Relaxed surfaces of AgTe3Bi3Pb (Pm-3m)

Miller indices refer to the conventional cell with roughly a = 6.3 Å. A slab's termination, or an adsorbate's site, needn't be the most stable one. Unless it was free, the lattice is the bulk crystal's, which may come from another functional.

A (100) slab (2 Ag, 6 Bi, 2 Pb and 6 Te atoms), relaxed in r2SCAN+rVV10 with the first 8 atoms held:
16
Lattice="6.3023 0 0 0 6.3023 0 0 0 23.9134" pbc="T T F"
Te 0 0 10.381
Bi 3.151 0 10.381
Bi 0 3.151 10.381
Pb 3.151 3.151 10.381
Ag 0 0 13.532
Te 3.151 0 13.532
Te 0 3.151 13.532
Bi 3.151 3.151 13.532
Bi 3.151 3.151 7.27
Te 3.151 0 7.371
Te 0 3.151 7.371
Ag 0 0 7.525
Bi 3.151 0 16.445
Bi 0 3.151 16.445
Te 0 0 16.551
Pb 3.151 3.151 16.919

A (310) slab (6 Ag, 18 Bi, 6 Pb and 18 Te atoms), relaxed in r2SCAN+rVV10 with the first 16 atoms held:
48
Lattice="6.3023 0 0 0 19.9295 0 0 0 25.4212" pbc="T T F"
Te 0 8.968 11.216
Bi 3.151 8.968 11.216
Te 0 18.933 11.216
Bi 3.151 18.933 11.216
Bi 0 5.979 12.212
Pb 3.151 5.979 12.212
Ag 0 15.944 12.212
Te 3.151 15.944 12.212
Te 0 2.989 13.209
Bi 3.151 2.989 13.209
Te 0 12.954 13.209
Bi 3.151 12.954 13.209
Bi 0 0 14.205
Pb 3.151 0 14.205
Ag 0 9.965 14.205
Te 3.151 9.965 14.205
Bi 3.151 10.725 6.895
Te 0 10.572 7.275
Bi 3.151 1.105 7.382
Te 0 1.158 7.625
Pb 3.151 17.922 7.691
Te 3.151 8.162 8.294
Bi 0 18.213 8.374
Ag 0 7.924 8.493
Bi 3.151 4.936 9.306
Te 0 5.173 9.361
Te 0 15.016 9.379
Bi 3.151 15.12 9.42
Pb 3.151 11.956 9.741
Bi 0 11.879 9.874
Te 3.151 2.023 10.113
Ag 0 2.116 10.407
Te 0 16.853 15.04
Te 0 6.832 15.392
Bi 3.151 16.848 15.395
Bi 3.151 6.894 15.661
Ag 0 3.98 15.933
Bi 0 13.809 15.934
Te 3.151 3.942 16.015
Pb 3.151 13.817 16.244
Te 0 1.231 17.016
Bi 3.151 10.486 17.114
Te 0 10.788 17.121
Bi 3.151 0.876 17.378
Ag 0 18.38 17.394
Bi 0 7.958 18.052
Te 3.151 17.957 18.105
Pb 3.151 7.741 18.629

A (211) slab (4 Ag, 12 Bi, 4 Pb and 12 Te atoms), relaxed in r2SCAN+rVV10 with the first 12 atoms held:
32
Lattice="8.9128 0 0 0 10.9158 0 0 0 24.7516" pbc="T T F"
Te 2.228 1.819 11.089
Te 6.685 1.819 11.089
Bi 2.228 7.277 11.089
Bi 6.685 7.277 11.089
Bi 0 0 12.376
Ag 4.456 0 12.376
Te 0 5.458 12.376
Pb 4.456 5.458 12.376
Bi 2.228 3.639 13.662
Bi 6.685 3.639 13.662
Te 2.228 9.097 13.662
Te 6.685 9.097 13.662
Bi 0 7.304 7.025
Bi 2.19 0.351 8.539
Bi 6.722 0.351 8.539
Te 2.008 5.726 8.459
Te 6.905 5.726 8.459
Ag 4.456 6.972 8.863
Pb 0 9.269 9.409
Te 4.456 9.68 9.643
Bi 4.456 3.542 9.951
Ag 0 3.496 10.413
Te 4.456 1.805 14.558
Pb 0 1.84 14.924
Bi 4.456 7.036 15.42
Ag 0 6.695 15.794
Te 2.288 5.211 16.169
Te 6.625 5.211 16.169
Bi 2.281 10.419 16.268
Bi 6.632 10.419 16.268
Te 0 8.969 17.43
Pb 4.456 8.833 17.88

A (111) slab (3 Ag, 9 Bi, 3 Pb and 9 Te atoms), relaxed in r2SCAN+rVV10 with the first 8 atoms held:
24
Lattice="8.9128 0 0 4.4564 7.7187 0 0 0 23.5565" pbc="T T F"
Ag 4.456 2.573 10.869
Bi 8.913 2.573 10.869
Bi 6.685 6.432 10.869
Bi 11.141 6.432 10.869
Te 2.228 1.286 12.688
Te 6.685 1.286 12.688
Te 4.456 5.146 12.688
Pb 8.913 5.146 12.688
Bi 2.264 1.307 6.922
Bi 6.649 1.307 6.922
Bi 4.456 5.104 6.922
Te 4.456 0.231 8.563
Te 2.428 3.744 8.563
Te 6.484 3.744 8.563
Pb 0 0 8.666
Ag 8.913 5.146 8.888
Bi 4.456 0.039 14.947
Bi 2.262 3.84 14.947
Bi 6.651 3.84 14.947
Ag 0 0 15.104
Te 8.913 2.541 16.329
Te 6.657 6.448 16.329
Te 11.168 6.448 16.329
Pb 4.456 2.573 16.787

A (210) slab (4 Ag, 12 Bi, 4 Pb and 12 Te atoms), relaxed in r2SCAN+rVV10 with the first 12 atoms held:
32
Lattice="6.3023 0 0 0 14.0923 0 0 0 25.7338" pbc="T T F"
Ag 0 2.818 11.458
Te 3.151 2.818 11.458
Te 0 9.865 11.458
Bi 3.151 9.865 11.458
Te 0 0 12.867
Bi 3.151 0 12.867
Bi 0 7.046 12.867
Pb 3.151 7.046 12.867
Te 0 4.228 14.276
Bi 3.151 4.228 14.276
Ag 0 11.274 14.276
Te 3.151 11.274 14.276
Bi 3.151 11.041 6.992
Te 0 10.961 7.312
Te 3.151 8.665 8.697
Bi 3.151 1.57 8.79
Te 0 1.453 8.855
Ag 0 8.486 8.924
Pb 3.151 12.672 9.649
Bi 0 12.634 9.713
Bi 3.151 5.528 10.137
Te 0 5.811 10.178
Bi 0 1.149 15.491
Pb 3.151 1.376 15.724
Te 0 8.707 15.728
Bi 3.151 8.369 16.141
Ag 0 5.987 16.42
Te 3.151 5.553 16.977
Bi 3.151 12.312 17.032
Te 0 12.599 17.171
Bi 0 9.801 18.394
Pb 3.151 9.763 18.905

A (110) slab (3 Ag, 9 Bi, 3 Pb and 9 Te atoms), relaxed in r2SCAN+rVV10 with the first 8 atoms held:
24
Lattice="6.3023 0 0 0 8.9128 0 0 0 25.6009" pbc="T T F"
Ag 0 0 11.686
Te 3.151 0 11.686
Bi 0 4.456 11.686
Pb 3.151 4.456 11.686
Te 0 2.228 13.915
Bi 3.151 2.228 13.915
Te 0 6.685 13.915
Bi 3.151 6.685 13.915
Pb 3.151 0 6.789
Te 3.151 4.456 7.216
Bi 0 0 7.359
Ag 0 4.456 8.043
Bi 3.151 2.154 9.1
Bi 3.151 6.759 9.1
Te 0 2.062 9.485
Te 0 6.851 9.485
Ag 0 4.456 16.055
Te 3.151 4.456 16.263
Bi 0 0 16.376
Pb 3.151 0 16.481
Te 0 2.384 18.183
Te 0 6.529 18.183
Bi 3.151 2.495 18.433
Bi 3.151 6.417 18.433

A (221) slab (5 Ag, 15 Bi, 5 Pb and 15 Te atoms), relaxed in r2SCAN+rVV10 with the first 16 atoms held:
40
Lattice="8.9128 0 0 4.4564 13.3691 0 0 0 23.9134" pbc="T T F"
Bi 2.228 0.743 10.381
Bi 6.685 0.743 10.381
Te 4.456 7.427 10.381
Pb 8.913 7.427 10.381
Te 2.228 3.714 11.432
Te 6.685 3.714 11.432
Ag 4.456 10.398 11.432
Bi 8.913 10.398 11.432
Te 0 0 12.482
Pb 4.456 0 12.482
Bi 2.228 6.685 12.482
Bi 6.685 6.685 12.482
Bi 4.456 2.971 13.532
Ag 8.913 2.971 13.532
Te 6.685 9.655 13.532
Te 11.141 9.655 13.532
Bi 4.462 11.86 7.254
Te 2.466 5.009 7.466
Te 6.446 5.009 7.471
Bi 2.865 7.828 7.838
Bi 6.06 7.828 7.842
Pb 8.909 1.402 8.23
Te 4.456 1.396 8.256
Ag 8.92 12.069 8.812
Bi 8.913 4.524 9.151
Te 6.412 11.067 9.319
Te 11.422 11.052 9.309
Ag 4.456 4.125 9.444
Bi 6.658 12.523 14.873
Bi 11.155 12.519 14.875
Pb 4.458 6 15.008
Te 8.911 6.288 15.041
Te 2.1 2.461 15.435
Te 6.818 2.458 15.433
Ag 8.911 9.094 15.377
Bi 4.454 9.092 15.577
Te 8.907 11.577 16.648
Bi 2.057 5.026 16.793
Bi 6.856 5.021 16.794
Pb 4.453 11.816 16.964
